Relaxed surfaces of TaNbCs2N4 (I-4)

Miller indices refer to the conventional cell with roughly a = 6.2 Å, c = 8.9 Å. A slab's termination, or an adsorbate's site, needn't be the most stable one. Unless it was free, the lattice is the bulk crystal's, which may come from another functional.

A (101) slab (6 Cs, 12 N, 3 Nb and 3 Ta atoms), relaxed in r2SCAN with the first 8 atoms held:
24
Lattice="6.2066 0 0 -3.1033 5.3953 0 0 0 30.3422" pbc="T T F"
Cs 0 0.04 13.267
N 0.325 3.64 13.903
Cs 3.103 1.845 14.536
Ta 0 3.651 15.806
N -1.551 4.74 16.174
N -0.325 1.857 16.44
N 1.551 4.366 16.706
Nb 0 0.06 17.075
Cs -0.159 3.469 8.334
N 3.422 2.007 8.887
Cs 2.932 5.276 9.59
Ta 3.035 1.79 10.682
N 1.203 2.434 11.047
N 0.039 5.273 11.146
N 4.36 2.828 11.726
Nb -0.078 3.541 11.962
Cs 3.136 1.838 18.299
N 0.316 0.094 19.027
Cs 0.116 3.635 19.95
Ta 0.142 0.046 20.882
N 4.705 0.97 21.353
N 3.188 3.572 21.411
N 1.705 0.957 21.591
Nb 3.248 1.848 22.109

A (100) slab (8 Cs, 16 N, 4 Nb and 4 Ta atoms), relaxed in r2SCAN with the first 14 atoms held:
32
Lattice="6.2066 0 0 0 8.8269 0 0 0 28.791" pbc="T T F"
N 1.553 5.516 12.519
Cs 3.103 0 12.844
Cs 0 2.207 12.844
Ta 3.103 4.413 12.844
Nb 0 6.62 12.844
N 4.654 5.516 13.169
N 2.778 3.311 14.394
N 0.325 7.724 14.397
N 4.656 1.103 15.622
Ta 0 0 15.947
Nb 3.103 2.207 15.947
Cs 0 4.413 15.947
Cs 3.103 6.62 15.947
N 1.551 1.103 16.273
Cs 3.176 7.738 7.799
N 0.184 7.567 8.42
N 4.68 1.199 9.368
Nb 3.171 2.199 9.727
Ta 0.033 8.801 9.741
Cs 0.023 4.944 9.777
N 1.744 1.04 9.88
N 3.411 3.259 11.284
N 5.906 7.804 11.368
N 3.404 3.391 17.423
N 5.899 7.673 17.507
N 1.36 5.454 18.911
Cs 3.08 0.53 19.014
Ta 3.07 4.387 19.05
Nb 6.139 6.612 19.064
N 4.629 5.613 19.423
N 2.92 3.154 20.371
Cs 6.134 3.325 20.992

A (101) slab (6 Cs, 12 N, 3 Nb and 3 Ta atoms), relaxed in r2SCAN with the first 8 atoms held:
24
Lattice="6.2066 0 0 -3.1033 5.3953 0 0 0 30.3422" pbc="T T F"
Ta 3.103 1.825 13.267
N 1.553 2.915 13.635
N 2.778 0.031 13.901
N 4.654 2.54 14.168
Nb 0 3.63 14.536
Cs 0 0.04 15.806
N 0.325 3.64 16.442
Cs 3.103 1.845 17.075
Ta 0.155 0.034 8.225
N 4.826 0.922 8.774
N 3.202 3.71 8.938
N 1.611 0.907 8.991
Nb 3.254 1.836 9.47
Cs 0.124 3.641 10.362
N 3.414 1.793 11.322
Cs 0.036 0.043 12.028
Ta -0.02 3.583 18.385
N -1.473 4.749 18.826
N -0.468 1.799 18.939
N 1.537 4.145 19.365
Nb 6.16 0.004 19.677
Cs 3.019 1.622 20.746
N 0.239 0.214 21.469
Cs -0.096 3.369 21.974

A (112) slab (8 Cs, 16 N, 4 Nb and 4 Ta atoms), relaxed in r2SCAN with the first 14 atoms held:
32
Lattice="6.2241 0 0 0 8.7775 0 0 0 28.8264" pbc="T T F"
N 1.752 0.866 12.531
N 4.866 1.326 12.531
Ta 0.035 0 12.694
Nb 3.147 2.194 12.694
Cs 0.035 4.389 12.694
Cs 3.147 6.583 12.694
N 2.993 3.062 14.414
N 6.106 7.911 14.412
N 4.882 5.255 15.643
N 1.772 5.715 15.643
Cs 3.164 0 15.806
Cs 0.052 2.194 15.806
Ta 3.164 4.389 15.806
Nb 0.052 6.583 15.806
Cs 6.115 3.318 7.64
N 2.999 3.05 8.342
N 1.353 5.509 9.377
N 4.63 5.529 9.358
Ta 2.997 4.371 9.588
Nb 6.108 6.602 9.562
Cs 3.116 0.47 9.673
N 2.988 3.546 11.341
N 6.074 7.467 11.253
N 6.13 7.573 17.431
N 3.036 3.447 17.528
Cs 6.157 4.892 18.922
N 1.621 1.08 19.001
N 4.581 1.167 19.037
Nb 3.068 2.216 18.985
Ta 6.183 8.725 18.979
N 6.183 7.591 20.397
Cs 3.072 7.732 20.956

A (301) slab (12 Cs, 24 N, 6 Nb and 6 Ta atoms), relaxed in r2SCAN with the first 19 atoms held:
48
Lattice="6.2066 0 0 -3.1033 13.5992 0 0 0 29.4707" pbc="T T F"
N 4.654 4.588 12.534
Nb 0 5.737 12.469
Cs 3.103 7.886 12.973
N 2.778 2.161 13.224
Cs 0 10.034 13.476
N 1.553 13.331 13.915
Ta 3.103 12.183 13.98
N 0.325 6.458 14.233
Nb 3.103 0.732 14.483
N -1.553 13.182 14.548
Cs 0 2.881 14.987
N 2.778 10.755 15.238
Cs 3.103 5.029 15.491
N -1.551 8.326 15.929
Ta 0 7.178 15.994
N 3.429 1.452 16.247
Nb 3.103 9.326 16.498
N 1.551 8.177 16.563
Cs 0 11.475 17.001
Cs 3.16 7.893 7.855
N 0.164 7.712 8.386
Cs -0.143 4.845 9.029
N -1.539 9.866 9.886
Ta 0.023 8.593 9.965
N 3.453 2.668 10.34
N 1.73 9.604 10.357
Nb 3.156 10.767 10.421
Cs 0.036 13.274 11.04
N -0.312 7.256 11.312
Cs -0.001 1.824 11.421
N 1.449 4.674 11.81
Ta 3.089 3.587 11.909
N 3.405 11.51 12.166
N -0.261 5.668 17.26
Cs 0.003 0.029 17.86
Ta 3.142 2.116 17.979
N 1.558 3.277 17.957
N 3.392 10.117 18.215
N 4.743 3.133 18.44
Nb 0.027 4.247 18.438
N 2.933 0.584 19.129
Cs 3.119 6.981 19.151
Ta 3.143 10.709 20.044
N 1.45 11.801 20.228
Nb 0.01 12.901 20.535
N -1.467 11.813 20.593
N 3.035 9.213 21.057
Cs 0.012 9.255 21.724
